Relaxed crystal structures

ZnPt3O6 (Cmmm), relaxed in r2SCAN+rVV10:
{"group": "Cmmm", "cell": {"a": 7.089, "b": 9.91, "c": 3.163}, "sites": [["Zn", "2a", 0, 0, 0], ["Pt", "2b", 0.5, 0, 0], ["Pt", "4f", 0.25, 0.25, 0.5], ["O", "4j", 0, 0.1491, 0.5], ["O", "8p", 0.2117, 0.3726, 0]]}

PtGe2O6 (P42/mnm), relaxed in r2SCAN+rVV10:
{"group": "P4_2/mnm", "cell": {"a": 4.445, "c": 8.909}, "sites": [["Pt", "2a", 0, 0, 0], ["Ge", "4e", 0, 0, 0.3337], ["O", "4f", 0.3152, 0.3152, 0], ["O", "8j", 0.303, 0.303, 0.325]]}

PtSi2O6 (P42/mnm), relaxed in r2SCAN+rVV10:
{"group": "P4_2/mnm", "cell": {"a": 4.308, "c": 8.475}, "sites": [["Pt", "2a", 0, 0, 0], ["Si", "4e", 0, 0, 0.3328], ["O", "4f", 0.3232, 0.3232, 0], ["O", "8j", 0.2975, 0.2975, 0.3172]]}

CaPtO3 (R-3), relaxed in r2SCAN+rVV10:
{"group": "R-3", "cell": {"a": 5.422, "c": 14.865}, "sites": [["Ca", "6c", 0, 0, 0.3623], ["Pt", "6c", 0, 0, 0.1613], ["O", "18f", 0.3174, 0.0269, 0.2395]]}
